Relaxed crystal structures

MgFeCo2 (Fm-3m), relaxed in r2SCAN:
{"group": "Fm-3m", "cell": {"a": 5.797}, "sites": [["Co", "8c", 0.25, 0.25, 0.25], ["Fe", "4a", 0, 0, 0], ["Mg", "4b", 0.5, 0.5, 0.5]]}

LiFe2Co4Al (P4/mmm), relaxed in r2SCAN:
{"group": "P4/mmm", "cell": {"a": 4.006, "c": 5.545}, "sites": [["Li", "1a", 0, 0, 0], ["Al", "1d", 0.5, 0.5, 0.5], ["Fe", "1c", 0.5, 0.5, 0], ["Fe", "1b", 0, 0, 0.5], ["Co", "4i", 0, 0.5, 0.2463]]}

MnCo5Be2 (R-3m), relaxed in r2SCAN:
{"group": "R-3m", "cell": {"a": 3.856, "c": 18.856}, "sites": [["Mn", "3a", 0, 0, 0], ["Co", "3b", 0, 0, 0.5], ["Co", "6c", 0, 0, 0.1278], ["Co", "6c", 0, 0, 0.3774], ["Be", "6c", 0, 0, 0.254]]}
